Relaxed structures from a DFT study of interstitial H at the coincidence interface of tetragonal WSi2(110) with Ta-terminated WC-type TaN(0001)

They can include metastable forms and reference structures, such as a clean host or a free molecule. Learned potentials proposed many of the starting structures, and made any amorphous part.

A periodic cell (HN27Si48Ta36W24), relaxed in r2SCAN with the first 30 atoms held:
136
Lattice="9.0291 0 0 4.4596 7.8509 0 -0.1231 0.2119 24.719" pbc="T T T"
Si 3.441 1.453 0.026
Si 12.507 6.702 0.018
N 5.983 5.327 20.612
N 1.55 2.692 20.703
N 4.555 2.67 20.68
N 7.56 2.696 20.681
N 3.017 5.288 20.718
N 9.033 5.284 20.68
N 4.517 7.924 20.723
N 7.547 7.917 20.694
N 10.522 7.92 20.73
Ta 7.423 4.5 22.035
Ta 6.108 1.781 22.132
Ta 4.52 4.399 22.071
Ta 9.045 6.99 22.148
Ta 6.052 7.072 22.096
Ta 3.102 1.817 22.225
Ta 9.1 1.89 22.154
Ta 10.508 4.349 22.18
Ta 12.052 7.009 22.234
Si 5.632 5.585 24.294
Si 10.167 2.918 24.442
Si 5.564 3.06 24.399
Si 10.132 5.704 24.447
Si 7.736 6.951 24.427
W 5.571 0.404 24.542
Si 7.836 1.638 24.463
W 3.317 4.338 24.533
W 1.064 0.369 24.561
W 7.966 4.25 24.55
Si 6.869 3.453 2.026
Si 4.597 4.757 2.046
Si 2.333 0.816 2.124
Si 6.862 0.836 2.061
W 9.125 2.13 2.084
W 4.615 2.154 2.078
Si 2.34 3.455 2.062
Si 9.106 4.752 2.051
W 6.844 6.058 2.067
W 11.339 6.064 2.092
Si 4.588 7.378 2.124
Si 9.079 7.373 2.064
W 5.753 0.184 4.344
Si 8.012 1.502 4.337
Si 10.239 2.796 4.339
W 3.473 4.109 4.338
W 7.986 4.109 4.34
Si 5.731 5.416 4.332
Si 7.957 6.714 4.328
W 1.242 0.178 4.358
Si 3.502 1.5 4.351
Si 5.737 2.799 4.351
Si 10.237 5.419 4.359
Si 12.468 6.718 4.357
Si 2.359 0.839 6.626
Si 6.886 0.842 6.605
W 4.62 2.149 6.614
W 9.137 2.15 6.615
Si 2.36 3.462 6.607
Si 6.882 3.461 6.623
Si 4.589 4.759 6.605
Si 9.107 4.757 6.619
W 6.847 6.078 6.599
W 11.367 6.075 6.621
Si 4.59 7.394 6.63
Si 9.113 7.391 6.611
Si 5.744 5.436 8.84
Si 7.958 6.72 8.835
W 1.251 0.203 8.889
W 5.785 0.195 8.873
Si 3.501 1.499 8.893
Si 8.027 1.514 8.934
Si 5.75 2.797 8.898
Si 10.264 2.816 8.902
W 3.48 4.11 8.879
W 7.993 4.125 8.871
Si 10.252 5.423 8.905
Si 12.494 6.744 8.912
Si 9.075 7.377 10.93
Si 4.63 4.817 10.98
W 4.629 2.104 11.135
W 9.173 2.287 11.123
W 6.842 6.065 11.098
W 11.385 6.058 11.144
Si 2.38 0.747 11.232
Si 2.459 3.456 11.236
Si 6.828 3.455 11.204
Si 9.071 4.858 11.243
Si 6.937 0.799 11.309
Si 4.586 7.492 11.322
H 4.514 6.17 13.206
Ta 2.963 1.841 13.531
Ta 4.46 4.349 13.485
Ta 7.607 4.401 13.525
Ta 10.44 4.409 13.502
Ta 9.048 7.061 13.452
Ta 9.025 1.663 13.64
Ta 6.022 1.859 13.572
Ta 6.1 7.079 13.576
Ta 11.935 7.065 13.63
N 1.488 2.671 15.005
N 4.518 2.663 14.968
N 7.545 2.67 15.012
N 2.974 5.285 14.987
N 6.033 5.288 14.972
N 9.037 5.301 14.979
N 7.508 7.934 14.992
N 10.501 7.92 15.02
N 4.486 7.868 15.08
Ta 3.027 1.807 16.411
Ta 6.044 1.806 16.42
Ta 9.049 1.797 16.443
Ta 4.517 4.419 16.385
Ta 7.526 4.423 16.39
Ta 10.537 4.416 16.401
Ta 6.009 7.03 16.419
Ta 9.016 7.043 16.397
Ta 12.022 7.03 16.445
N 4.53 2.676 17.838
N 7.544 2.678 17.846
N 3.009 5.294 17.846
N 6.016 5.292 17.82
N 9.033 5.301 17.83
N 7.517 7.917 17.842
N 1.532 2.678 17.858
N 4.493 7.908 17.867
N 10.515 7.909 17.856
Ta 4.52 4.427 19.247
Ta 7.53 4.428 19.243
Ta 3.049 1.807 19.291
Ta 6.056 1.808 19.277
Ta 9.061 1.807 19.296
Ta 10.545 4.428 19.286
Ta 6.01 7.05 19.262
Ta 9.026 7.038 19.276
Ta 12.032 7.043 19.309

A periodic cell (HN27Si48Ta36W24), relaxed in r2SCAN with the first 30 atoms held:
136
Lattice="9.0291 0 0 4.4596 7.8509 0 -0.1231 0.2119 24.719" pbc="T T T"
Si 3.441 1.453 0.026
Si 12.507 6.702 0.018
N 5.983 5.327 20.612
N 1.55 2.692 20.703
N 4.555 2.67 20.68
N 7.56 2.696 20.681
N 3.017 5.288 20.718
N 9.033 5.284 20.68
N 4.517 7.924 20.723
N 7.547 7.917 20.694
N 10.522 7.92 20.73
Ta 7.423 4.5 22.035
Ta 6.108 1.781 22.132
Ta 4.52 4.399 22.071
Ta 9.045 6.99 22.148
Ta 6.052 7.072 22.096
Ta 3.102 1.817 22.225
Ta 9.1 1.89 22.154
Ta 10.508 4.349 22.18
Ta 12.052 7.009 22.234
Si 5.632 5.585 24.294
Si 10.167 2.918 24.442
Si 5.564 3.06 24.399
Si 10.132 5.704 24.447
Si 7.736 6.951 24.427
W 5.571 0.404 24.542
Si 7.836 1.638 24.463
W 3.317 4.338 24.533
W 1.064 0.369 24.561
W 7.966 4.25 24.55
Si 6.879 3.451 2.024
Si 4.608 4.756 2.044
Si 9.118 4.751 2.048
Si 2.344 0.815 2.123
Si 6.873 0.835 2.059
W 9.136 2.129 2.082
W 4.626 2.153 2.074
Si 2.351 3.454 2.061
W 6.855 6.057 2.064
W 11.35 6.063 2.091
Si 4.599 7.376 2.122
Si 9.09 7.372 2.063
W 5.774 0.182 4.34
Si 3.522 1.498 4.348
Si 8.033 1.5 4.334
Si 5.757 2.797 4.346
Si 10.26 2.793 4.336
W 3.494 4.107 4.334
W 8.007 4.107 4.334
Si 5.752 5.414 4.33
Si 7.978 6.712 4.325
W 1.262 0.177 4.355
Si 10.259 5.418 4.355
Si 12.49 6.716 4.354
Si 2.388 0.836 6.627
Si 6.917 0.838 6.599
W 4.649 2.146 6.607
W 9.168 2.148 6.608
Si 2.392 3.459 6.607
Si 6.912 3.458 6.612
Si 4.619 4.757 6.601
Si 9.142 4.757 6.598
W 6.878 6.075 6.593
W 11.399 6.073 6.616
Si 4.62 7.391 6.628
Si 9.143 7.39 6.61
W 8.036 4.123 8.842
Si 5.775 5.44 8.838
Si 8 6.72 8.831
W 1.291 0.2 8.886
W 5.825 0.189 8.867
Si 3.54 1.495 8.901
Si 8.07 1.503 8.928
Si 5.781 2.786 8.867
Si 10.305 2.814 8.895
W 3.52 4.11 8.879
Si 10.293 5.421 8.893
Si 12.535 6.739 8.921
Si 9.127 7.374 10.933
Si 6.935 3.459 11.049
Si 4.69 4.8 11.006
W 4.675 2.114 11.129
W 9.228 2.282 11.117
W 6.895 6.061 11.079
W 11.417 6.052 11.145
Si 2.403 0.735 11.226
Si 2.506 3.461 11.244
Si 9.117 4.86 11.228
Si 6.986 0.828 11.352
Si 4.602 7.441 11.382
H 6.012 3.581 13.107
Ta 2.945 1.836 13.523
Ta 4.356 4.442 13.508
Ta 7.624 4.428 13.511
Ta 10.437 4.403 13.499
Ta 9.025 7.063 13.458
Ta 8.983 1.671 13.635
Ta 5.971 1.77 13.624
Ta 6.026 7.031 13.572
Ta 11.979 7.039 13.623
N 1.467 2.664 14.999
N 4.481 2.655 14.993
N 7.522 2.666 15.017
N 2.958 5.293 14.993
N 5.987 5.304 14.978
N 9.014 5.288 14.974
N 7.483 7.926 14.985
N 10.476 7.913 15.029
N 4.469 7.859 15.068
Ta 3.007 1.802 16.41
Ta 6.024 1.803 16.432
Ta 9.031 1.795 16.442
Ta 4.498 4.417 16.393
Ta 7.506 4.421 16.389
Ta 10.518 4.413 16.402
Ta 5.991 7.029 16.418
Ta 8.995 7.039 16.398
Ta 12.004 7.031 16.448
N 4.517 2.675 17.843
N 7.532 2.678 17.847
N 2.994 5.293 17.85
N 6.005 5.29 17.821
N 9.02 5.298 17.829
N 7.505 7.915 17.844
N 1.518 2.676 17.857
N 4.481 7.907 17.868
N 10.503 7.906 17.861
Ta 4.512 4.427 19.25
Ta 7.523 4.428 19.243
Ta 3.042 1.806 19.292
Ta 6.049 1.807 19.28
Ta 9.055 1.807 19.296
Ta 10.538 4.427 19.286
Ta 6.003 7.049 19.263
Ta 9.019 7.037 19.277
Ta 12.026 7.042 19.311

A periodic cell (HN27Si48Ta36W24), relaxed in r2SCAN with the first 30 atoms held:
136
Lattice="9.0291 0 0 4.4596 7.8509 0 -0.1231 0.2119 24.719" pbc="T T T"
Si 3.441 1.453 0.026
Si 12.507 6.702 0.018
N 5.983 5.327 20.612
N 1.55 2.692 20.703
N 4.555 2.67 20.68
N 7.56 2.696 20.681
N 3.017 5.288 20.718
N 9.033 5.284 20.68
N 4.517 7.924 20.723
N 7.547 7.917 20.694
N 10.522 7.92 20.73
Ta 7.423 4.5 22.035
Ta 6.108 1.781 22.132
Ta 4.52 4.399 22.071
Ta 9.045 6.99 22.148
Ta 6.052 7.072 22.096
Ta 3.102 1.817 22.225
Ta 9.1 1.89 22.154
Ta 10.508 4.349 22.18
Ta 12.052 7.009 22.234
Si 5.632 5.585 24.294
Si 10.167 2.918 24.442
Si 5.564 3.06 24.399
Si 10.132 5.704 24.447
Si 7.736 6.951 24.427
W 5.571 0.404 24.542
Si 7.836 1.638 24.463
W 3.317 4.338 24.533
W 1.064 0.369 24.561
W 7.966 4.25 24.55
Si 6.859 3.452 2.023
Si 4.586 4.756 2.045
Si 2.322 0.816 2.121
Si 6.851 0.835 2.059
W 9.114 2.129 2.083
W 4.605 2.153 2.078
Si 2.329 3.454 2.058
Si 9.095 4.751 2.05
W 6.833 6.057 2.064
W 11.328 6.064 2.09
Si 4.577 7.377 2.122
Si 9.068 7.372 2.061
W 5.732 0.182 4.339
Si 3.481 1.499 4.347
Si 7.991 1.501 4.332
Si 5.716 2.797 4.348
Si 10.218 2.794 4.334
W 3.452 4.108 4.335
W 7.965 4.107 4.338
Si 5.711 5.415 4.329
Si 7.935 6.712 4.323
W 1.221 0.177 4.356
Si 10.217 5.417 4.355
Si 12.447 6.716 4.353
Si 2.326 0.837 6.629
Si 6.854 0.839 6.599
W 4.59 2.145 6.61
W 9.106 2.149 6.61
Si 2.328 3.46 6.599
Si 6.852 3.46 6.615
Si 4.559 4.757 6.6
Si 9.077 4.755 6.617
W 6.816 6.075 6.598
W 11.336 6.075 6.617
Si 4.56 7.392 6.624
Si 9.078 7.387 6.593
Si 5.706 5.44 8.839
Si 7.916 6.717 8.836
W 1.214 0.203 8.888
W 5.741 0.19 8.864
Si 3.457 1.495 8.887
Si 7.998 1.517 8.9
Si 5.71 2.803 8.885
Si 10.227 2.815 8.907
W 3.439 4.108 8.868
W 7.957 4.123 8.868
Si 10.213 5.42 8.895
Si 12.463 6.736 8.909
Si 9.018 7.376 10.94
Si 4.578 4.823 10.952
Si 6.852 0.805 11.116
W 4.581 2.109 11.115
W 9.093 2.282 11.131
W 6.789 6.054 11.113
W 11.348 6.065 11.143
Si 2.414 3.448 11.225
Si 6.771 3.466 11.219
Si 9.039 4.855 11.242
Si 2.307 0.748 11.258
Si 4.527 7.458 11.412
H 7.565 0.909 13.185
Ta 3.023 1.843 13.536
Ta 4.509 4.446 13.455
Ta 7.623 4.406 13.528
Ta 10.456 4.419 13.503
Ta 9.066 7.062 13.466
Ta 6 1.88 13.552
Ta 12.015 6.964 13.648
Ta 6.066 7.059 13.585
Ta 9.145 1.711 13.68
N 1.527 2.686 15.021
N 4.556 2.666 14.96
N 7.572 2.684 15.015
N 3.012 5.288 14.983
N 6.041 5.297 14.963
N 9.053 5.303 14.983
N 7.536 7.932 14.993
N 10.519 7.912 15.019
N 4.516 7.86 15.082
Ta 3.05 1.808 16.414
Ta 6.064 1.808 16.412
Ta 4.539 4.42 16.383
Ta 7.544 4.424 16.392
Ta 10.557 4.42 16.408
Ta 6.028 7.034 16.424
Ta 9.034 7.045 16.4
Ta 9.069 1.801 16.453
Ta 12.041 7.033 16.45
N 4.546 2.679 17.836
N 7.556 2.679 17.845
N 3.022 5.294 17.848
N 6.029 5.293 17.821
N 9.047 5.301 17.831
N 7.53 7.921 17.846
N 1.547 2.681 17.862
N 4.505 7.912 17.871
N 10.53 7.912 17.855
Ta 4.527 4.428 19.247
Ta 7.537 4.429 19.244
Ta 3.056 1.808 19.292
Ta 6.062 1.81 19.276
Ta 9.068 1.809 19.298
Ta 10.552 4.429 19.288
Ta 9.033 7.04 19.278
Ta 12.039 7.044 19.311
Ta 6.017 7.051 19.265

A periodic cell (HN27Si48Ta36W24), relaxed in r2SCAN with the first 30 atoms held:
136
Lattice="9.0291 0 0 4.4596 7.8509 0 -0.1231 0.2119 24.719" pbc="T T T"
Si 3.441 1.453 0.026
Si 12.507 6.702 0.018
N 5.983 5.327 20.612
N 1.55 2.692 20.703
N 4.555 2.67 20.68
N 7.56 2.696 20.681
N 3.017 5.288 20.718
N 9.033 5.284 20.68
N 4.517 7.924 20.723
N 7.547 7.917 20.694
N 10.522 7.92 20.73
Ta 7.423 4.5 22.035
Ta 6.108 1.781 22.132
Ta 4.52 4.399 22.071
Ta 9.045 6.99 22.148
Ta 6.052 7.072 22.096
Ta 3.102 1.817 22.225
Ta 9.1 1.89 22.154
Ta 10.508 4.349 22.18
Ta 12.052 7.009 22.234
Si 5.632 5.585 24.294
Si 10.167 2.918 24.442
Si 5.564 3.06 24.399
Si 10.132 5.704 24.447
Si 7.736 6.951 24.427
W 5.571 0.404 24.542
Si 7.836 1.638 24.463
W 3.317 4.338 24.533
W 1.064 0.369 24.561
W 7.966 4.25 24.55
Si 6.862 3.461 2.025
Si 4.591 4.766 2.045
Si 9.1 4.761 2.05
Si 2.326 0.825 2.123
Si 6.856 0.845 2.06
W 9.118 2.138 2.082
W 4.609 2.163 2.076
Si 2.333 3.463 2.06
W 6.837 6.066 2.065
W 11.332 6.073 2.091
Si 4.581 7.387 2.123
Si 9.072 7.381 2.064
W 5.74 0.201 4.34
Si 3.489 1.516 4.348
Si 7.999 1.518 4.335
Si 5.725 2.816 4.348
Si 10.226 2.812 4.336
W 3.46 4.126 4.335
W 7.974 4.125 4.337
Si 5.719 5.433 4.331
Si 7.945 6.73 4.327
W 1.228 0.195 4.356
Si 10.224 5.436 4.357
Si 12.456 6.735 4.354
Si 2.339 0.861 6.628
Si 6.867 0.865 6.605
W 4.602 2.171 6.608
W 9.117 2.173 6.611
Si 2.339 3.485 6.598
Si 6.866 3.485 6.616
Si 4.571 4.785 6.6
Si 9.09 4.782 6.617
W 6.83 6.102 6.597
W 11.347 6.103 6.614
Si 4.571 7.418 6.628
Si 9.094 7.416 6.608
Si 5.725 5.471 8.836
Si 7.938 6.75 8.844
W 1.229 0.231 8.885
W 5.766 0.222 8.877
Si 3.466 1.534 8.883
Si 8.008 1.542 8.933
Si 5.733 2.835 8.875
Si 10.239 2.845 8.903
W 3.454 4.149 8.853
W 7.974 4.155 8.864
Si 10.23 5.452 8.896
Si 12.475 6.775 8.913
Si 4.595 4.858 10.938
Si 9.04 7.424 10.955
W 4.6 2.191 11.053
W 9.131 2.323 11.137
W 6.811 6.093 11.117
W 11.361 6.083 11.144
Si 2.345 0.791 11.234
Si 2.439 3.477 11.22
Si 6.787 3.49 11.201
Si 9.052 4.889 11.242
Si 6.908 0.834 11.274
Si 4.561 7.482 11.407
H 4.521 0.921 13.084
Ta 4.503 4.445 13.448
Ta 2.959 1.859 13.542
Ta 7.611 4.396 13.528
Ta 10.466 4.406 13.503
Ta 9.043 6.926 13.513
Ta 9.049 1.661 13.644
Ta 6.069 1.856 13.569
Ta 11.991 7.039 13.615
Ta 6.053 7.051 13.589
N 1.508 2.664 15.008
N 4.531 2.666 14.966
N 7.55 2.659 15.004
N 3.002 5.28 14.967
N 6.025 5.283 14.961
N 9.045 5.288 14.992
N 7.506 7.904 15.013
N 10.519 7.894 15.024
N 4.497 7.851 15.075
Ta 3.036 1.795 16.413
Ta 6.049 1.794 16.417
Ta 9.057 1.787 16.445
Ta 4.525 4.409 16.378
Ta 7.53 4.409 16.392
Ta 10.549 4.405 16.403
Ta 6.014 7.022 16.426
Ta 9.022 7.032 16.411
Ta 12.03 7.021 16.444
N 4.536 2.669 17.835
N 7.548 2.671 17.845
N 3.014 5.285 17.844
N 6.021 5.282 17.82
N 9.039 5.291 17.833
N 7.521 7.913 17.847
N 1.537 2.671 17.859
N 4.497 7.905 17.869
N 10.521 7.905 17.857
Ta 4.522 4.424 19.246
Ta 7.532 4.424 19.244
Ta 3.051 1.804 19.291
Ta 6.059 1.805 19.276
Ta 9.063 1.804 19.296
Ta 10.548 4.424 19.286
Ta 6.012 7.046 19.265
Ta 9.029 7.034 19.28
Ta 12.035 7.04 19.31

A periodic cell (HN27Si48Ta36W24), relaxed in r2SCAN with the first 30 atoms held:
136
Lattice="9.0291 0 0 4.4596 7.8509 0 -0.1231 0.2119 24.719" pbc="T T T"
Si 3.441 1.453 0.026
Si 12.507 6.702 0.018
N 5.983 5.327 20.612
N 1.55 2.692 20.703
N 4.555 2.67 20.68
N 7.56 2.696 20.681
N 3.017 5.288 20.718
N 9.033 5.284 20.68
N 4.517 7.924 20.723
N 7.547 7.917 20.694
N 10.522 7.92 20.73
Ta 7.423 4.5 22.035
Ta 6.108 1.781 22.132
Ta 4.52 4.399 22.071
Ta 9.045 6.99 22.148
Ta 6.052 7.072 22.096
Ta 3.102 1.817 22.225
Ta 9.1 1.89 22.154
Ta 10.508 4.349 22.18
Ta 12.052 7.009 22.234
Si 5.632 5.585 24.294
Si 10.167 2.918 24.442
Si 5.564 3.06 24.399
Si 10.132 5.704 24.447
Si 7.736 6.951 24.427
W 5.571 0.404 24.542
Si 7.836 1.638 24.463
W 3.317 4.338 24.533
W 1.064 0.369 24.561
W 7.966 4.25 24.55
Si 6.863 3.448 2.024
Si 4.591 4.752 2.046
Si 2.326 0.811 2.122
Si 6.856 0.831 2.061
W 4.609 2.149 2.078
W 9.118 2.124 2.084
Si 2.333 3.45 2.06
Si 9.1 4.747 2.051
W 6.837 6.053 2.066
W 11.332 6.06 2.091
Si 4.582 7.373 2.123
Si 9.073 7.368 2.062
W 5.741 0.175 4.343
Si 3.49 1.491 4.349
Si 7.999 1.493 4.335
Si 10.226 2.786 4.337
W 3.46 4.1 4.336
W 7.973 4.1 4.339
Si 5.719 5.407 4.329
Si 7.946 6.705 4.325
W 1.23 0.169 4.358
Si 5.724 2.789 4.351
Si 10.225 5.41 4.357
Si 12.456 6.709 4.355
Si 2.34 0.825 6.629
Si 6.868 0.828 6.606
W 4.603 2.134 6.614
W 9.117 2.138 6.613
Si 2.34 3.447 6.6
Si 6.864 3.446 6.619
Si 4.57 4.745 6.599
Si 9.089 4.743 6.618
W 6.829 6.063 6.597
W 11.349 6.063 6.619
Si 4.571 7.382 6.625
Si 9.096 7.379 6.605
Si 5.716 5.422 8.826
Si 7.937 6.707 8.828
W 1.229 0.188 8.883
W 5.764 0.175 8.88
Si 3.477 1.482 8.895
Si 8.006 1.494 8.935
Si 5.727 2.78 8.897
Si 10.239 2.796 8.901
W 3.454 4.092 8.87
W 7.969 4.107 8.87
Si 10.231 5.406 8.895
Si 12.476 6.726 8.914
Si 9.053 7.358 10.939
Si 4.595 4.795 10.952
W 4.599 2.088 11.137
W 9.133 2.263 11.126
W 6.799 6.045 11.072
Si 2.319 0.748 11.232
Si 2.433 3.436 11.239
Si 6.789 3.45 11.218
Si 9.057 4.82 11.208
W 11.361 6.034 11.15
Si 6.908 0.774 11.291
Si 4.557 7.426 11.395
H 7.507 6.167 12.896
Ta 2.994 1.849 13.534
Ta 7.636 4.358 13.538
Ta 10.448 4.43 13.501
Ta 4.485 4.453 13.461
Ta 9.102 7.127 13.484
Ta 9.058 1.673 13.647
Ta 6.044 1.877 13.559
Ta 12.001 7.046 13.62
Ta 6.011 7.085 13.608
N 1.512 2.687 15.004
N 4.535 2.677 14.96
N 7.565 2.681 15.012
N 3.001 5.303 14.972
N 6.028 5.302 14.968
N 9.06 5.311 14.995
N 10.514 7.934 15.014
N 7.524 7.952 15.001
N 4.507 7.861 15.074
Ta 3.041 1.818 16.412
Ta 6.056 1.817 16.416
Ta 9.063 1.806 16.445
Ta 4.529 4.427 16.38
Ta 7.54 4.433 16.393
Ta 10.551 4.426 16.403
Ta 6.023 7.039 16.427
Ta 12.035 7.039 16.444
Ta 9.029 7.054 16.403
N 4.541 2.683 17.837
N 7.553 2.684 17.845
N 3.017 5.301 17.845
N 6.025 5.298 17.82
N 9.042 5.307 17.831
N 7.526 7.924 17.846
N 1.54 2.685 17.859
N 4.501 7.916 17.869
N 10.525 7.916 17.855
Ta 4.524 4.431 19.246
Ta 7.535 4.431 19.244
Ta 3.053 1.811 19.291
Ta 6.06 1.812 19.276
Ta 9.066 1.811 19.296
Ta 10.55 4.431 19.286
Ta 9.031 7.042 19.278
Ta 12.037 7.046 19.309
Ta 6.014 7.053 19.265

A periodic cell (HN27Si48Ta36W24), relaxed in r2SCAN with the first 30 atoms held:
136
Lattice="9.0291 0 0 4.4596 7.8509 0 -0.1231 0.2119 24.719" pbc="T T T"
Si 3.441 1.453 0.026
Si 12.507 6.702 0.018
N 5.983 5.327 20.612
N 1.55 2.692 20.703
N 4.555 2.67 20.68
N 7.56 2.696 20.681
N 3.017 5.288 20.718
N 9.033 5.284 20.68
N 4.517 7.924 20.723
N 7.547 7.917 20.694
N 10.522 7.92 20.73
Ta 7.423 4.5 22.035
Ta 6.108 1.781 22.132
Ta 4.52 4.399 22.071
Ta 9.045 6.99 22.148
Ta 6.052 7.072 22.096
Ta 3.102 1.817 22.225
Ta 9.1 1.89 22.154
Ta 10.508 4.349 22.18
Ta 12.052 7.009 22.234
Si 5.632 5.585 24.294
Si 10.167 2.918 24.442
Si 5.564 3.06 24.399
Si 10.132 5.704 24.447
Si 7.736 6.951 24.427
W 5.571 0.404 24.542
Si 7.836 1.638 24.463
W 3.317 4.338 24.533
W 1.064 0.369 24.561
W 7.966 4.25 24.55
Si 6.866 3.445 2.024
Si 4.594 4.75 2.045
Si 2.33 0.809 2.122
Si 6.859 0.829 2.061
W 4.612 2.147 2.078
W 9.121 2.122 2.084
Si 2.336 3.448 2.06
Si 9.103 4.745 2.051
W 6.84 6.051 2.066
W 11.335 6.057 2.091
Si 4.585 7.371 2.123
Si 9.076 7.366 2.062
W 5.747 0.171 4.343
Si 3.496 1.487 4.349
Si 8.005 1.488 4.335
Si 10.232 2.782 4.337
W 3.466 4.096 4.337
W 7.979 4.095 4.339
Si 5.725 5.403 4.33
Si 7.951 6.7 4.327
W 1.235 0.165 4.358
Si 5.73 2.785 4.35
Si 10.23 5.405 4.356
Si 12.462 6.705 4.354
Si 2.349 0.819 6.63
Si 6.876 0.823 6.605
W 4.611 2.128 6.613
W 9.126 2.131 6.614
Si 2.348 3.441 6.599
Si 6.871 3.441 6.619
Si 4.58 4.739 6.601
Si 9.096 4.737 6.616
W 6.838 6.058 6.599
W 11.358 6.057 6.619
Si 4.581 7.377 6.624
Si 9.103 7.373 6.608
Si 5.731 5.417 8.835
Si 7.942 6.695 8.836
W 1.24 0.178 8.888
W 5.772 0.17 8.879
Si 3.487 1.474 8.895
Si 8.017 1.488 8.93
Si 5.737 2.772 8.895
Si 10.251 2.789 8.902
W 3.466 4.084 8.868
W 7.976 4.101 8.869
Si 10.237 5.394 8.887
Si 12.49 6.723 8.9
Si 4.611 4.786 10.946
Si 9.039 7.355 10.938
W 4.61 2.083 11.136
W 9.148 2.261 11.124
W 6.815 6.028 11.119
W 11.384 6.038 11.105
Si 2.441 3.438 11.234
Si 6.801 3.438 11.222
Si 9.058 4.817 11.21
Si 2.346 0.723 11.253
Si 6.934 0.784 11.276
Si 4.568 7.427 11.396
H 10.566 6.175 12.877
Ta 2.991 1.862 13.532
Ta 7.628 4.422 13.527
Ta 10.443 4.373 13.518
Ta 4.508 4.455 13.455
Ta 9.002 7.134 13.487
Ta 9.042 1.674 13.647
Ta 6.037 1.862 13.56
Ta 6.052 7.062 13.59
Ta 12.037 7.072 13.641
N 1.501 2.687 15.006
N 4.533 2.681 14.959
N 7.553 2.686 15.005
N 3.005 5.3 14.978
N 6.033 5.308 14.964
N 9.036 5.31 14.996
N 7.525 7.944 14.995
N 10.51 7.944 15.019
N 4.497 7.863 15.075
Ta 3.037 1.819 16.411
Ta 6.051 1.819 16.417
Ta 9.057 1.807 16.445
Ta 4.525 4.429 16.38
Ta 7.534 4.431 16.392
Ta 10.545 4.429 16.403
Ta 6.016 7.04 16.424
Ta 12.028 7.039 16.448
Ta 9.024 7.054 16.404
N 4.536 2.684 17.836
N 7.55 2.685 17.845
N 3.014 5.3 17.845
N 6.021 5.3 17.821
N 9.04 5.307 17.832
N 7.522 7.926 17.845
N 1.537 2.686 17.858
N 4.498 7.916 17.869
N 10.521 7.916 17.856
Ta 4.522 4.431 19.246
Ta 7.533 4.432 19.244
Ta 3.051 1.811 19.291
Ta 6.059 1.812 19.276
Ta 9.064 1.811 19.296
Ta 10.548 4.431 19.287
Ta 9.029 7.042 19.278
Ta 12.035 7.047 19.31
Ta 6.013 7.053 19.264
